Relaxed structures from a DFT study of a free-standing (101) film of 10 cation layers cut from polar orthorhombic (Pca21) HfO2; polar axis c, bare

They can include metastable forms, forms that only their symmetry keeps from distorting, and reference structures, such as a clean host or a free molecule. Many lattices were held, and may come from another functional. Learned potentials proposed many of the starting structures, and made any amorphous part.

A film (20 Hf and 40 O atoms), relaxed in r2SCAN+rVV10:
60
Lattice="5.0147 0 0 0 7.2581 0 0 0 32" pbc="T T F"
O 1.64 2.06 6.995
O 2.489 5.612 7.54
Hf 1.248 3.908 7.742
Hf 1.505 0.23 7.868
O 4.377 3.485 8.212
O 0.158 5.986 8.165
O 0.482 1.124 9.341
O 2.833 0.286 9.358
Hf 3.657 5.482 9.389
O 2.124 3.685 9.469
Hf 3.93 2.256 9.849
O 4.509 4.081 10.621
O 2.236 5.603 11.149
O 4.577 6.566 11.106
Hf 1.316 0.263 11.169
O 2.556 2.02 11.339
Hf 1.325 3.752 11.54
O 0.09 1.97 11.741
Hf 3.671 5.713 12.917
O 2.269 0.161 12.999
O 2.701 3.73 13.135
O 0.385 4.672 13.101
Hf 3.644 1.786 13.293
O 4.717 0.08 13.764
O 4.757 2.661 14.762
O 2.75 5.616 14.789
Hf 1.372 3.873 14.899
O 2.368 1.814 14.965
Hf 1.353 7.197 15.08
O 0.369 5.485 15.699
O 2.416 3.745 16.632
O 0.344 0.793 16.651
Hf 3.716 1.96 16.674
O 2.707 7.189 16.795
Hf 3.739 5.357 16.951
O 4.805 3.559 17.412
O 2.707 1.881 18.434
Hf 1.392 0.079 18.509
O 4.768 6.147 18.522
O 2.402 5.286 18.648
Hf 1.365 3.468 18.755
O 0.334 1.682 19.32
O 2.496 7.243 20.185
O 0.297 4.234 20.32
Hf 3.713 5.497 20.401
O 2.697 3.402 20.484
Hf 3.731 1.554 20.603
O 4.801 7.077 21.21
Hf 1.33 3.524 22.116
O 2.604 5.356 22.142
O 2.285 1.483 22.293
O 4.638 2.403 22.278
Hf 1.257 6.988 22.773
O 0.198 5.12 22.963
O 2.232 3.485 23.873
Hf 3.675 1.772 24.018
Hf 3.575 4.982 24.069
O 0.185 0.528 24.167
O 2.737 6.851 24.294
O 4.359 3.347 25.005

A film (20 Hf and 40 O atoms), relaxed in r2SCAN+rVV10:
60
Lattice="5.0147 0 0 0 7.2581 0 0 0 32.9" pbc="T T F"
O 1.786 6.241 7.008
O 0.218 2.776 7.768
O 2.681 1.782 7.853
Hf 1.141 0.563 8.015
Hf 1.063 4.626 8.016
O 4.746 6.114 8.255
O 2.739 4.473 9.043
Hf 3.728 2.611 9.248
O 2.138 7.163 9.72
O 4.798 0.9 9.783
O 0.087 4.206 10.026
Hf 3.842 6.055 10.002
O 2.286 2.499 10.843
Hf 1.277 0.728 11.405
O 2.702 5.336 11.687
O 0.102 6.267 11.675
Hf 1.169 4.01 11.785
O 0.098 2.185 12.188
O 2.737 0.561 12.811
Hf 3.715 5.951 13.357
O 5.002 4.36 13.536
O 2.4 3.471 13.564
Hf 3.85 2.056 13.762
O 4.878 0.183 14.171
O 2.308 5.877 14.808
Hf 1.324 3.994 15.242
O 2.548 1.567 15.49
O 4.982 2.464 15.473
Hf 1.155 0.077 15.722
O 0.141 5.453 16.121
O 2.651 3.914 16.777
Hf 3.662 2.032 17.179
O 0.038 0.538 17.411
O 2.471 6.9 17.428
Hf 3.832 5.374 17.658
O 4.817 3.49 18.091
O 2.371 1.925 18.729
Hf 1.341 0.053 19.138
O 4.909 5.893 19.338
O 2.497 5.002 19.363
Hf 1.208 3.416 19.544
O 0.229 1.547 20.09
O 2.607 7.179 20.71
Hf 3.676 5.353 21.115
O 2.612 3.1 21.227
O 0.196 4.03 21.214
Hf 3.784 1.377 21.496
O 4.793 6.865 22.06
Hf 1.335 3.311 22.899
O 2.596 5.159 22.876
O 2.291 1.207 23.116
O 4.647 2.2 23.18
Hf 1.221 6.755 23.653
O 0.233 4.892 23.859
O 2.241 3.251 24.645
Hf 3.65 1.544 24.885
Hf 3.572 4.741 24.884
O 0.174 0.325 25.05
O 2.725 6.59 25.134
O 4.295 3.124 25.892
